Relaxed structures from a DFT study of the C vacancy at the Si core of the basal 30° Shockley partial in SiC (P63mc)

They can include metastable forms and reference structures, such as a clean host or a free molecule. Learned potentials proposed many of the starting structures, and made any amorphous part.

The defect in the perfect supercell (C447Si448), relaxed in r2SCAN:
895
Lattice="18.6574 -20.1532 -1.5388 18.6574 20.1532 1.5388 0 0 12.3107" pbc="T T T"
Si 17.787 -17.653 -0.022
C 17.778 -15.751 -0.01
Si 16 -15.123 -0.005
Si 21.329 -15.109 -0.013
C 15.996 -13.232 -0.005
C 21.325 -13.222 -0.007
Si 14.218 -12.599 -0.002
Si 19.547 -12.595 -0.007
Si 24.878 -12.592 -0.006
C 14.216 -10.704 -0.002
C 19.546 -10.7 -0.005
C 24.877 -10.698 -0.004
Si 10.661 -10.078 0
Si 15.992 -10.079 -0.003
Si 21.322 -10.076 -0.004
Si 26.653 -10.076 -0.001
C 10.659 -8.189 0
C 15.991 -8.19 -0.002
C 21.322 -8.187 -0.002
C 26.653 -8.188 0.002
Si 7.103 -7.554 0.002
Si 12.436 -7.558 -0.001
Si 17.767 -7.558 -0.002
Si 23.099 -7.556 -0.001
Si 28.43 -7.558 0.005
C 7.098 -5.659 0.001
C 12.434 -5.663 -0.001
C 17.767 -5.663 -0.001
C 23.099 -5.662 0.001
C 28.43 -5.663 0.007
Si 5.32 -5.032 0.002
Si 10.656 -5.039 -0.001
Si 15.989 -5.04 -0.002
Si 21.322 -5.039 0
Si 26.653 -5.039 0.005
Si 31.984 -5.04 0.012
C 15.989 -3.151 -0.001
C 21.322 -3.15 0.001
C 26.654 -3.15 0.005
C 31.987 -3.152 0.013
C 5.312 -3.144 0.001
C 10.655 -3.15 -0.003
Si 3.532 -2.503 0.002
Si 8.877 -2.518 -0.004
Si 14.212 -2.52 -0.002
Si 19.545 -2.52 0
Si 24.878 -2.519 0.003
Si 30.211 -2.52 0.009
C 8.88 -0.623 -0.008
C 14.213 -0.625 -0.003
C 19.546 -0.625 0
C 24.88 -0.624 0.003
C 30.219 -0.625 0.006
Si 21.324 -0.001 0.001
Si 26.658 -0.001 0.004
Si 32 -0.001 0.01
C 35.661 -0.602 0.054
Si 2.573 0.089 1.347
C 18.692 -18.379 1.474
Si 20.441 -17.652 1.507
C 15.108 -15.748 1.532
C 20.434 -15.75 1.521
Si 18.663 -15.123 1.523
C 13.33 -13.231 1.537
C 18.659 -13.232 1.53
C 23.99 -13.222 1.533
Si 16.883 -12.601 1.533
Si 22.212 -12.593 1.532
C 11.55 -10.703 1.539
C 16.881 -10.705 1.535
C 22.211 -10.699 1.534
Si 13.327 -10.08 1.537
Si 18.657 -10.078 1.534
Si 23.988 -10.075 1.536
C 7.992 -8.186 1.54
C 13.325 -8.19 1.538
C 18.656 -8.189 1.536
C 23.988 -8.187 1.538
C 29.318 -8.189 1.543
Si 9.769 -7.556 1.539
Si 15.102 -7.559 1.537
Si 20.433 -7.557 1.537
Si 25.765 -7.557 1.54
C 9.766 -5.661 1.537
C 15.101 -5.664 1.537
C 20.433 -5.662 1.538
C 25.765 -5.662 1.543
C 31.095 -5.665 1.55
Si 7.988 -5.035 1.538
Si 13.323 -5.04 1.537
Si 18.656 -5.039 1.538
Si 23.988 -5.038 1.541
Si 29.319 -5.04 1.547
C 13.323 -3.151 1.536
C 18.656 -3.151 1.538
C 29.32 -3.151 1.546
C 7.984 -3.146 1.535
C 23.989 -3.15 1.541
Si 6.205 -2.513 1.534
Si 11.545 -2.519 1.535
Si 16.879 -2.52 1.538
Si 22.211 -2.519 1.54
Si 27.544 -2.519 1.544
C 6.206 -0.618 1.52
C 11.546 -0.625 1.533
C 16.88 -0.625 1.538
C 22.213 -0.625 1.54
C 27.547 -0.625 1.543
C 32.894 -0.628 1.543
Si 7.988 0.002 1.529
Si 13.324 -0.002 1.536
Si 18.657 -0.002 1.539
Si 23.99 -0.001 1.541
Si 29.326 -0.002 1.543
C 7.994 1.891 1.528
C 13.325 1.887 1.536
C 18.658 1.887 1.54
C 23.991 1.888 1.541
C 29.325 1.887 1.542
C 34.664 1.88 1.537
C 2.686 1.951 1.496
Si 4.456 2.541 1.517
Si 9.772 2.519 1.532
Si 15.103 2.517 1.538
Si 20.435 2.518 1.54
Si 25.768 2.519 1.542
Si 31.102 2.516 1.54
C 4.453 4.431 1.525
C 9.773 4.414 1.535
C 15.103 4.412 1.54
C 20.435 4.413 1.541
C 25.767 4.414 1.541
C 31.1 4.411 1.538
Si 7.997 5.04 1.532
Si 13.326 5.036 1.538
Si 18.658 5.036 1.541
Si 23.99 5.037 1.541
Si 29.322 5.036 1.539
C 7.996 6.928 1.534
C 13.326 6.925 1.54
C 18.658 6.924 1.543
C 23.989 6.926 1.542
C 29.321 6.925 1.539
Si 11.55 7.557 1.538
Si 16.881 7.555 1.543
Si 22.212 7.557 1.543
Si 27.543 7.557 1.54
C 16.881 9.45 1.546
C 11.549 9.451 1.541
C 22.211 9.452 1.544
C 27.541 9.453 1.541
Si 13.326 10.074 1.544
Si 18.657 10.074 1.547
Si 23.986 10.079 1.544
C 13.326 11.963 1.547
C 23.983 11.97 1.545
Si 15.102 12.593 1.55
Si 20.431 12.6 1.549
C 20.43 14.498 1.549
Si 32.876 -2.523 1.552
Si 34.682 -0.007 1.552
C 18.657 11.963 1.551
C 15.102 14.487 1.554
Si 18.663 15.134 1.575
C 18.669 17.048 1.597
Si 16.903 17.657 1.573
Si 17.788 -17.691 3.041
C 3.451 -0.601 2.989
Si 5.279 0.01 3.031
C 17.781 -15.776 3.051
Si 16.002 -15.133 3.067
Si 21.322 -15.12 3.062
C 15.998 -13.239 3.072
C 21.323 -13.23 3.067
Si 14.22 -12.603 3.075
Si 19.547 -12.599 3.068
Si 24.878 -12.593 3.072
C 14.217 -10.706 3.076
C 19.546 -10.703 3.072
C 24.877 -10.699 3.074
Si 10.661 -10.078 3.078
Si 15.993 -10.08 3.074
Si 21.322 -10.077 3.073
Si 26.654 -10.076 3.077
C 10.659 -8.188 3.077
C 15.991 -8.191 3.075
C 21.322 -8.188 3.075
C 26.653 -8.188 3.079
Si 7.101 -7.553 3.078
Si 12.436 -7.558 3.076
Si 17.767 -7.558 3.075
Si 23.099 -7.556 3.077
Si 28.43 -7.558 3.082
C 7.096 -5.656 3.076
C 12.434 -5.663 3.076
C 17.767 -5.663 3.076
C 23.099 -5.662 3.079
C 28.43 -5.663 3.085
Si 5.316 -5.028 3.079
Si 10.656 -5.038 3.075
Si 15.989 -5.04 3.076
Si 21.322 -5.039 3.078
Si 26.654 -5.039 3.082
Si 31.983 -5.043 3.09
C 15.989 -3.151 3.076
C 21.323 -3.15 3.078
C 26.655 -3.15 3.082
C 31.984 -3.154 3.09
C 5.306 -3.135 3.073
C 10.654 -3.149 3.074
Si 3.519 -2.494 3.069
Si 8.876 -2.517 3.072
Si 14.212 -2.52 3.075
Si 19.545 -2.52 3.077
Si 24.878 -2.519 3.08
Si 30.209 -2.521 3.086
C 35.511 -0.672 3.104
C 8.877 -0.623 3.066
C 14.213 -0.625 3.074
C 19.546 -0.625 3.078
C 24.88 -0.624 3.08
C 30.215 -0.627 3.082
Si 10.656 -0.001 3.071
Si 15.991 -0.002 3.076
Si 21.324 -0.001 3.079
Si 26.658 -0.001 3.081
Si 31.995 -0.007 3.083
C 5.323 1.895 3.057
C 10.659 1.888 3.071
C 15.992 1.886 3.077
C 21.324 1.887 3.079
C 26.657 1.887 3.08
C 31.992 1.882 3.078
Si 7.104 2.52 3.066
Si 12.437 2.518 3.074
Si 17.769 2.517 3.078
Si 23.102 2.518 3.08
Si 28.435 2.518 3.08
Si 33.77 2.51 3.072
C 7.108 4.415 3.07
C 12.438 4.412 3.076
C 17.769 4.412 3.08
C 23.101 4.413 3.08
C 28.433 4.412 3.079
Si 5.334 5.044 3.068
Si 10.661 5.037 3.074
Si 15.992 5.035 3.079
Si 21.324 5.036 3.08
Si 26.656 5.037 3.079
Si 31.989 5.033 3.075
C 10.661 6.926 3.076
C 15.992 6.924 3.08
C 21.323 6.925 3.081
C 26.655 6.926 3.079
Si 8.885 7.558 3.074
Si 14.215 7.555 3.08
Si 19.546 7.555 3.082
Si 24.877 7.558 3.08
Si 30.21 7.555 3.077
C 14.214 9.449 3.082
C 19.545 9.45 3.085
C 8.884 9.453 3.076
C 24.876 9.453 3.081
Si 10.661 10.075 3.079
Si 15.991 10.072 3.085
Si 21.321 10.075 3.083
Si 26.652 10.077 3.079
C 15.99 11.96 3.088
C 21.319 11.964 3.085
Si 12.437 12.594 3.086
Si 17.766 12.589 3.089
Si 23.09 12.605 3.082
C 17.765 14.482 3.098
C 23.08 14.508 3.081
Si 15.989 15.107 3.093
Si 21.294 15.136 3.089
C 15.992 16.994 3.095
C 21.271 17.051 3.092
Si 19.451 17.668 3.243
C 18.663 -18.282 4.599
Si 20.437 -17.64 4.596
C 15.11 -15.747 4.609
C 20.438 -15.745 4.602
Si 18.661 -15.13 4.597
C 13.33 -13.231 4.614
C 18.658 -13.237 4.604
C 23.989 -13.226 4.608
Si 16.883 -12.602 4.61
Si 22.212 -12.596 4.606
C 11.55 -10.703 4.616
C 16.881 -10.705 4.612
C 22.211 -10.7 4.61
Si 13.327 -10.08 4.614
Si 18.657 -10.079 4.611
Si 23.988 -10.076 4.613
C 7.992 -8.187 4.616
C 13.325 -8.19 4.614
C 18.656 -8.189 4.613
C 23.987 -8.187 4.616
C 29.318 -8.189 4.621
Si 9.769 -7.557 4.615
Si 15.102 -7.559 4.614
Si 20.433 -7.557 4.614
Si 25.765 -7.556 4.618
C 9.766 -5.661 4.614
C 15.1 -5.664 4.614
C 20.433 -5.662 4.616
C 25.765 -5.662 4.621
C 31.095 -5.665 4.629
Si 7.987 -5.036 4.614
Si 13.323 -5.04 4.614
Si 18.656 -5.039 4.615
Si 23.988 -5.038 4.618
Si 29.319 -5.04 4.625
C 13.322 -3.151 4.614
C 18.656 -3.151 4.616
C 29.32 -3.151 4.625
C 7.984 -3.146 4.61
C 23.989 -3.15 4.619
Si 6.203 -2.514 4.606
Si 11.545 -2.519 4.612
Si 16.879 -2.52 4.615
Si 22.212 -2.519 4.618
Si 27.544 -2.52 4.622
Si 32.861 -2.529 4.638
C 0.884 -0.671 4.644
C 6.185 -0.619 4.581
C 11.546 -0.625 4.609
C 16.88 -0.625 4.615
C 22.213 -0.625 4.618
C 27.547 -0.625 4.62
C 32.869 -0.634 4.63
Si 2.643 -0.006 4.583
Si 7.977 0.001 4.596
Si 13.324 -0.002 4.612
Si 18.657 -0.002 4.616
Si 23.991 -0.001 4.619
Si 29.325 -0.003 4.622
Si 34.645 -0.018 4.634
C 2.661 1.883 4.594
C 7.99 1.888 4.604
C 13.325 1.886 4.613
C 18.658 1.887 4.617
C 23.991 1.888 4.619
C 29.325 1.886 4.619
C 34.658 1.869 4.609
Si 4.438 2.519 4.599
Si 9.77 2.518 4.609
Si 15.103 2.517 4.615
Si 20.435 2.518 4.618
Si 25.768 2.518 4.619
Si 31.102 2.515 4.617
C 4.442 4.414 4.603
C 9.772 4.413 4.612
C 15.103 4.412 4.617
C 20.435 4.412 4.619
C 25.767 4.413 4.618
C 31.1 4.41 4.615
Si 7.996 5.038 4.609
Si 13.326 5.035 4.616
Si 18.658 5.035 4.619
Si 23.99 5.037 4.619
Si 29.322 5.035 4.617
C 7.997 6.927 4.612
C 13.326 6.924 4.617
C 18.658 6.924 4.62
C 23.989 6.926 4.619
C 29.321 6.925 4.616
Si 11.55 7.556 4.616
Si 16.88 7.553 4.62
Si 22.212 7.557 4.62
Si 27.543 7.557 4.617
C 16.879 9.447 4.623
C 11.549 9.45 4.618
C 22.21 9.452 4.622
C 27.541 9.452 4.618
Si 13.325 10.072 4.621
Si 18.656 10.071 4.625
Si 23.986 10.078 4.619
C 13.324 11.961 4.625
C 18.654 11.959 4.63
C 23.983 11.969 4.618
Si 15.101 12.588 4.628
Si 20.432 12.59 4.625
C 15.101 14.483 4.633
C 20.425 14.484 4.629
Si 18.662 19.95 4.604
Si 18.638 15.068 4.658
C 18.605 16.919 4.713
Si 16.846 17.59 4.66
Si 17.774 -17.637 6.137
C 17.773 -15.743 6.139
Si 15.996 -15.12 6.147
Si 21.325 -15.114 6.14
C 15.994 -13.23 6.15
C 21.324 -13.225 6.144
Si 19.547 -12.598 6.144
Si 24.878 -12.593 6.148
C 19.546 -10.702 6.148
Si 21.322 -10.076 6.149
Si 8.876 -2.518 6.148
C 3.548 -0.626 6.121
C 8.873 -0.623 6.137
Si 5.322 0.001 6.133
Si 10.654 -0.001 6.145
C 5.328 1.889 6.138
C 10.659 1.887 6.148
Si 7.105 2.52 6.143
C 7.107 4.415 6.147
Si 5.331 5.039 6.144
Si 14.217 -12.598 6.153
C 14.215 -10.703 6.153
C 24.877 -10.699 6.151
Si 10.661 -10.078 6.155
Si 15.992 -10.079 6.151
Si 26.654 -10.076 6.154
C 10.659 -8.189 6.154
C 15.991 -8.19 6.152
C 21.322 -8.188 6.152
C 26.653 -8.188 6.157
Si 7.105 -7.557 6.156
Si 12.436 -7.558 6.153
Si 17.767 -7.558 6.152
Si 23.099 -7.556 6.154
Si 28.43 -7.557 6.16
C 7.103 -5.662 6.155
C 12.434 -5.663 6.153
C 17.767 -5.663 6.154
C 23.099 -5.662 6.157
C 28.431 -5.663 6.164
Si 5.326 -5.038 6.156
Si 10.656 -5.039 6.153
Si 15.989 -5.04 6.153
Si 21.322 -5.039 6.155
Si 26.654 -5.038 6.16
Si 31.98 -5.044 6.172
C 15.989 -3.151 6.153
C 21.323 -3.15 6.156
C 31.978 -3.155 6.176
C 5.325 -3.149 6.152
C 10.655 -3.15 6.151
C 26.655 -3.15 6.161
Si 3.548 -2.521 6.152
Si 14.212 -2.52 6.152
Si 19.545 -2.52 6.155
Si 24.878 -2.519 6.159
Si 30.205 -2.521 6.168
C 14.213 -0.626 6.151
C 19.546 -0.625 6.155
C 24.881 -0.624 6.158
C 30.209 -0.627 6.164
C 35.535 -0.638 6.171
Si 15.991 -0.002 6.154
Si 21.324 -0.001 6.157
Si 26.659 -0.001 6.16
Si 31.986 -0.005 6.167
C 15.992 1.886 6.154
C 21.324 1.887 6.157
C 26.658 1.887 6.159
C 31.991 1.884 6.157
Si 12.437 2.517 6.151
Si 17.769 2.517 6.156
Si 23.102 2.518 6.158
Si 28.436 2.517 6.158
Si 33.77 2.511 6.151
C 12.438 4.412 6.154
C 17.769 4.412 6.157
C 23.101 4.413 6.158
C 28.434 4.412 6.156
Si 10.661 5.037 6.152
Si 15.992 5.035 6.157
Si 21.324 5.036 6.158
Si 26.656 5.037 6.157
Si 31.989 5.033 6.152
C 10.661 6.925 6.154
C 15.992 6.923 6.159
C 21.324 6.925 6.159
C 26.655 6.926 6.157
Si 8.885 7.558 6.151
Si 14.214 7.553 6.157
Si 19.546 7.554 6.16
Si 24.877 7.558 6.157
Si 30.21 7.555 6.154
C 14.212 9.447 6.16
C 19.545 9.448 6.163
C 8.884 9.453 6.154
C 24.875 9.453 6.158
Si 10.661 10.075 6.157
Si 15.988 10.067 6.163
Si 21.322 10.073 6.162
Si 26.652 10.077 6.156
C 15.985 11.952 6.168
C 21.32 11.961 6.163
Si 12.437 12.593 6.164
Si 17.761 12.574 6.177
Si 23.097 12.596 6.159
C 17.753 14.455 6.193
C 23.095 14.49 6.158
Si 15.982 15.094 6.182
Si 21.318 15.108 6.163
C 15.97 16.98 6.194
C 21.315 16.995 6.16
Si 19.533 17.59 6.207
C 18.664 -18.26 7.675
Si 20.44 -17.627 7.671
C 15.108 -15.742 7.689
C 20.438 -15.733 7.678
Si 18.661 -15.11 7.677
C 13.328 -13.228 7.692
C 18.659 -13.223 7.683
C 23.99 -13.222 7.685
Si 16.881 -12.596 7.688
Si 22.213 -12.59 7.682
C 11.549 -10.702 7.694
C 16.88 -10.701 7.69
C 22.212 -10.697 7.687
Si 13.326 -10.078 7.692
Si 18.657 -10.078 7.688
Si 23.988 -10.074 7.69
C 7.994 -8.188 7.695
C 13.325 -8.189 7.692
C 18.656 -8.189 7.691
C 23.988 -8.186 7.693
C 29.318 -8.189 7.7
Si 9.77 -7.558 7.694
Si 15.102 -7.558 7.691
Si 20.433 -7.557 7.692
Si 25.765 -7.556 7.696
C 9.769 -5.663 7.693
C 15.101 -5.663 7.692
C 20.433 -5.662 7.693
C 25.765 -5.662 7.698
C 31.094 -5.664 7.71
Si 7.992 -5.039 7.693
Si 13.323 -5.04 7.692
Si 18.656 -5.039 7.693
Si 23.988 -5.038 7.696
Si 29.318 -5.039 7.705
C 13.322 -3.151 7.691
C 18.656 -3.151 7.693
C 29.319 -3.15 7.707
C 7.992 -3.15 7.69
C 23.989 -3.15 7.697
Si 6.215 -2.518 7.687
Si 11.544 -2.52 7.69
Si 16.878 -2.52 7.693
Si 22.212 -2.519 7.695
Si 27.544 -2.519 7.702
Si 32.873 -2.523 7.712
C 0.892 -0.63 7.689
C 6.22 -0.623 7.671
C 11.545 -0.625 7.685
C 16.879 -0.626 7.693
C 22.213 -0.624 7.695
C 27.548 -0.624 7.701
C 32.878 -0.628 7.707
Si 2.667 -0.002 7.665
Si 7.995 0 7.679
Si 13.323 -0.002 7.689
Si 18.657 -0.002 7.694
Si 23.991 -0.001 7.697
Si 29.327 -0.002 7.704
Si 34.653 -0.006 7.708
C 2.668 1.888 7.673
C 7.996 1.889 7.682
C 13.325 1.887 7.691
C 18.658 1.887 7.695
C 23.991 1.888 7.697
C 29.326 1.886 7.698
C 34.656 1.883 7.692
Si 4.444 2.521 7.677
Si 9.773 2.519 7.687
Si 15.103 2.517 7.693
Si 20.435 2.518 7.696
Si 25.768 2.518 7.697
Si 31.104 2.516 7.697
C 4.444 4.416 7.682
C 9.773 4.414 7.689
C 15.103 4.412 7.695
C 20.435 4.412 7.697
C 25.768 4.413 7.696
C 31.101 4.411 7.693
Si 7.997 5.039 7.686
Si 13.326 5.035 7.694
Si 18.658 5.035 7.697
Si 23.99 5.037 7.696
Si 29.323 5.036 7.694
C 7.997 6.928 7.689
C 13.326 6.924 7.696
C 18.658 6.923 7.699
C 23.989 6.926 7.697
C 29.321 6.925 7.694
Si 11.549 7.556 7.694
Si 16.88 7.553 7.699
Si 22.212 7.556 7.698
Si 27.543 7.557 7.695
C 16.879 9.447 7.702
C 11.548 9.45 7.696
C 22.211 9.45 7.7
C 27.541 9.452 7.695
Si 13.325 10.072 7.699
Si 18.657 10.068 7.705
Si 23.987 10.076 7.698
C 13.323 11.96 7.704
C 18.656 11.953 7.711
C 23.986 11.964 7.698
Si 15.099 12.587 7.709
Si 20.432 12.59 7.703
C 15.096 14.48 7.719
C 20.43 14.484 7.704
Si 18.648 15.095 7.721
C 18.645 16.981 7.738
Si 16.873 17.62 7.721
Si 18.652 20.137 7.698
Si 17.776 -17.615 9.209
C 17.771 -15.725 9.214
Si 15.995 -15.112 9.225
Si 21.33 -15.099 9.213
C 15.992 -13.225 9.228
C 21.326 -13.215 9.22
Si 14.216 -12.596 9.23
Si 19.547 -12.592 9.224
Si 24.878 -12.591 9.225
C 14.214 -10.701 9.231
C 19.545 -10.699 9.227
C 24.877 -10.697 9.228
Si 10.661 -10.078 9.233
Si 15.991 -10.078 9.23
Si 21.323 -10.075 9.228
Si 26.653 -10.076 9.232
C 10.659 -8.189 9.233
C 15.991 -8.189 9.23
C 21.322 -8.187 9.23
C 26.653 -8.187 9.235
Si 7.105 -7.557 9.234
Si 12.436 -7.558 9.232
Si 17.768 -7.558 9.23
Si 23.099 -7.556 9.232
Si 28.43 -7.557 9.238
C 7.104 -5.662 9.233
C 12.434 -5.663 9.231
C 17.767 -5.663 9.231
C 23.099 -5.661 9.234
C 28.429 -5.663 9.242
Si 5.327 -5.038 9.234
Si 10.657 -5.039 9.232
Si 15.989 -5.04 9.231
Si 21.322 -5.039 9.233
Si 26.653 -5.038 9.238
Si 31.985 -5.039 9.249
C 10.656 -3.151 9.23
C 15.989 -3.151 9.231
C 21.322 -3.15 9.234
C 5.328 -3.149 9.23
C 26.654 -3.15 9.239
Si 3.554 -2.518 9.23
Si 8.879 -2.519 9.228
Si 14.212 -2.52 9.23
Si 19.545 -2.52 9.233
Si 24.877 -2.519 9.236
Si 30.212 -2.52 9.246
C 3.57 -0.623 9.191
C 8.884 -0.624 9.22
C 14.212 -0.625 9.229
C 19.546 -0.625 9.233
C 24.88 -0.624 9.236
C 30.222 -0.625 9.246
C 35.553 -0.624 9.246
Si 0.009 0.005 9.221
Si 5.34 0.003 9.209
Si 10.66 -0.001 9.225
Si 15.99 -0.002 9.231
Si 21.324 -0.001 9.234
Si 26.658 -0.001 9.238
C 5.336 1.892 9.214
C 10.661 1.888 9.226
C 15.991 1.886 9.232
C 21.324 1.887 9.235
C 26.658 1.888 9.236
C 31.994 1.886 9.238
Si 7.111 2.522 9.22
Si 12.438 2.518 9.229
Si 17.769 2.517 9.234
Si 23.102 2.519 9.235
Si 28.436 2.518 9.236
Si 33.77 2.516 9.233
C 7.11 4.417 9.224
C 12.438 4.413 9.232
C 17.769 4.412 9.235
C 23.101 4.413 9.235
C 28.434 4.413 9.234
Si 5.334 5.043 9.22
Si 10.662 5.037 9.229
Si 15.992 5.035 9.235
Si 21.324 5.036 9.236
Si 26.656 5.037 9.235
Si 31.988 5.035 9.231
C 10.662 6.926 9.231
C 15.992 6.923 9.237
C 21.324 6.925 9.237
C 26.655 6.926 9.234
Si 8.885 7.559 9.229
Si 14.215 7.555 9.235
Si 19.546 7.554 9.239
Si 24.877 7.557 9.236
Si 30.209 7.556 9.232
C 14.214 9.449 9.238
C 19.546 9.448 9.243
C 8.884 9.453 9.232
C 24.876 9.452 9.236
Si 10.661 10.075 9.235
Si 15.991 10.071 9.241
Si 21.322 10.074 9.24
Si 26.653 10.076 9.235
C 15.99 11.959 9.247
C 21.321 11.962 9.242
Si 12.437 12.594 9.243
Si 23.097 12.595 9.237
C 23.096 14.49 9.236
Si 21.319 15.112 9.24
C 21.32 17.001 9.236
C 31.989 -3.149 9.253
Si 32.005 -0.002 9.251
Si 17.766 12.589 9.25
C 17.765 14.481 9.261
Si 15.99 15.108 9.255
C 15.99 16.997 9.261
Si 19.544 17.628 9.259
C 18.679 -18.204 10.734
Si 20.45 -17.584 10.738
C 20.444 -15.706 10.748
C 0.927 -0.619 10.726
Si 2.693 0.008 10.716
C 2.676 1.9 10.745
C 15.11 -15.742 10.767
Si 18.66 -15.111 10.757
C 13.329 -13.229 10.77
C 18.657 -13.223 10.764
C 23.99 -13.219 10.763
Si 16.881 -12.595 10.767
Si 22.213 -12.591 10.763
C 11.55 -10.702 10.772
C 16.88 -10.701 10.768
C 22.211 -10.697 10.767
Si 13.326 -10.078 10.771
Si 18.657 -10.077 10.767
Si 23.988 -10.075 10.768
C 7.993 -8.187 10.774
C 13.325 -8.189 10.771
C 18.656 -8.188 10.769
C 23.988 -8.187 10.771
C 29.318 -8.189 10.777
Si 9.77 -7.557 10.772
Si 15.102 -7.558 10.77
Si 20.433 -7.557 10.77
Si 25.764 -7.556 10.774
C 9.768 -5.662 10.771
C 15.101 -5.663 10.77
C 20.433 -5.662 10.771
C 25.764 -5.662 10.776
C 31.095 -5.664 10.784
Si 7.99 -5.038 10.772
Si 13.323 -5.04 10.77
Si 18.656 -5.039 10.771
Si 23.988 -5.038 10.774
Si 29.319 -5.039 10.781
C 13.323 -3.151 10.77
C 18.656 -3.151 10.771
C 29.32 -3.151 10.782
C 7.989 -3.149 10.769
C 23.988 -3.15 10.774
Si 6.211 -2.515 10.769
Si 11.545 -2.52 10.769
Si 16.878 -2.52 10.77
Si 22.211 -2.519 10.773
Si 27.544 -2.519 10.778
Si 32.884 -2.516 10.792
C 6.226 -0.62 10.75
C 11.546 -0.625 10.766
C 16.879 -0.625 10.77
C 22.213 -0.624 10.773
C 27.548 -0.624 10.777
C 32.913 -0.621 10.796
Si 7.999 0.001 10.758
Si 13.324 -0.002 10.768
Si 18.657 -0.002 10.772
Si 23.99 -0.001 10.774
Si 29.327 -0.001 10.78
Si 34.71 0.007 10.804
C 7.999 1.89 10.76
C 13.326 1.887 10.769
C 18.658 1.887 10.773
C 23.991 1.888 10.774
C 29.325 1.888 10.776
C 34.666 1.892 10.772
Si 4.451 2.529 10.751
Si 9.774 2.52 10.764
Si 15.103 2.517 10.771
Si 20.435 2.518 10.773
Si 25.768 2.519 10.775
Si 31.103 2.518 10.775
C 4.447 4.423 10.758
C 9.774 4.415 10.767
C 15.103 4.412 10.773
C 20.435 4.412 10.774
C 25.767 4.414 10.774
C 31.1 4.412 10.771
Si 7.999 5.041 10.764
Si 13.327 5.036 10.771
Si 18.658 5.035 10.774
Si 23.99 5.037 10.774
Si 29.322 5.037 10.773
C 7.997 6.929 10.767
C 13.326 6.925 10.773
C 18.658 6.924 10.777
C 23.989 6.926 10.775
C 29.32 6.926 10.772
Si 11.55 7.557 10.771
Si 16.881 7.555 10.776
Si 22.212 7.557 10.776
Si 27.543 7.557 10.773
C 16.881 9.449 10.779
C 11.55 9.452 10.774
C 22.211 9.452 10.778
C 27.541 9.452 10.774
Si 13.327 10.075 10.777
Si 18.657 10.074 10.782
Si 23.987 10.076 10.776
C 13.327 11.963 10.781
C 18.656 11.964 10.788
C 23.986 11.965 10.776
Si 15.104 12.595 10.786
Si 20.433 12.595 10.781
C 15.105 14.491 10.795
C 20.433 14.49 10.781
Si 18.657 15.115 10.795
C 18.66 17.003 10.805
Si 16.886 17.634 10.796
C 3.577 -0.616 12.246
Si 5.34 0.009 12.285
Si 10.658 -0.001 12.305
Si 15.991 -0.002 12.309
Si 0.21 0.087 12.301
C 5.338 1.898 12.291
C 10.66 1.888 12.305
C 15.992 1.886 12.31
C 21.324 1.887 12.312
C 26.657 1.888 12.314
C 31.994 1.887 12.314
Si 7.112 2.524 12.297
Si 12.437 2.518 12.308
Si 17.769 2.517 12.311
Si 23.101 2.519 12.313
Si 28.435 2.518 12.314
Si 33.773 2.516 12.311
C 7.111 4.419 12.301
C 12.438 4.413 12.309
C 17.769 4.412 12.313
C 23.101 4.413 12.313
C 28.433 4.413 12.312
Si 5.337 5.048 12.298
Si 10.662 5.038 12.307
Si 15.992 5.035 12.312
Si 21.324 5.036 12.313
Si 26.656 5.037 12.312
Si 31.989 5.035 12.309
C 10.661 6.926 12.309
C 15.992 6.924 12.314
C 21.324 6.925 12.315
C 26.655 6.926 12.312
Si 8.885 7.559 12.307
Si 14.215 7.556 12.313
Si 19.546 7.555 12.316
Si 24.877 7.558 12.314
Si 30.209 7.556 12.311
C 8.884 9.453 12.309
C 14.216 9.451 12.315
C 19.546 9.45 12.319
C 24.875 9.454 12.315
Si 10.661 10.076 12.312
Si 15.993 10.075 12.318
Si 21.322 10.076 12.318
Si 26.652 10.077 12.313
C 15.994 11.965 12.323
C 21.32 11.967 12.32
Si 12.438 12.595 12.319
Si 17.77 12.601 12.329
Si 23.097 12.598 12.315
C 17.773 14.503 12.34
C 23.095 14.493 12.313
Si 15.996 15.122 12.334
Si 21.32 15.119 12.318
C 16.003 17.015 12.342
C 21.32 17.006 12.315
Si 19.553 17.648 12.339
